Relaxed point defects in Hf2In4Ga (P4/mbm)

Each is one defect in a periodic cell, named by the atoms that it adds and removes. Nearby atoms may have rearranged, and its site needn't be the most stable one. Unless it was free, the lattice is the bulk crystal's, which may come from another functional.

One interstitial H atom (Ga6HHf12In24), relaxed in r2SCAN with the lattice free:
43
Lattice="0 0 9.1734 10.0881 -0.0067 0 -0.0067 10.0881 0" pbc="T T T"
Ga 5.014 0.001 1.511
In 7.95 0.693 1.505
In 0.655 2.109 1.532
In 5.706 2.937 1.505
In 2.907 4.36 1.532
In 7.115 5.73 1.532
In 4.316 7.153 1.505
In 9.366 7.982 1.532
In 2.071 9.398 1.505
Ga 10.055 5.042 1.864
Hf 3.314 1.701 3.052
Hf 8.319 3.306 3.065
Hf 1.702 6.784 3.065
Hf 6.707 8.389 3.052
Ga 5.014 0.001 4.581
In 7.938 0.667 4.581
In 0.647 2.111 4.581
In 5.68 2.926 4.581
In 2.904 4.369 4.581
Ga 10.055 5.042 4.581
In 7.117 5.722 4.581
In 4.341 7.165 4.582
In 9.375 7.98 4.581
In 2.083 9.423 4.582
Hf 3.314 1.701 6.111
Hf 8.319 3.306 6.098
Hf 1.702 6.784 6.098
Hf 6.707 8.389 6.111
Ga 10.055 5.042 7.299
In 0.655 2.109 7.631
In 2.907 4.36 7.631
In 7.115 5.73 7.631
In 9.366 7.982 7.631
Ga 5.014 0.001 7.652
In 7.95 0.693 7.658
In 5.706 2.937 7.658
In 4.316 7.153 7.658
In 2.071 9.398 7.658
Hf 3.307 1.708 9.168
Hf 8.44 3.427 9.168
H 10.055 5.042 9.168
Hf 1.581 6.663 9.168
Hf 6.714 8.382 9.168
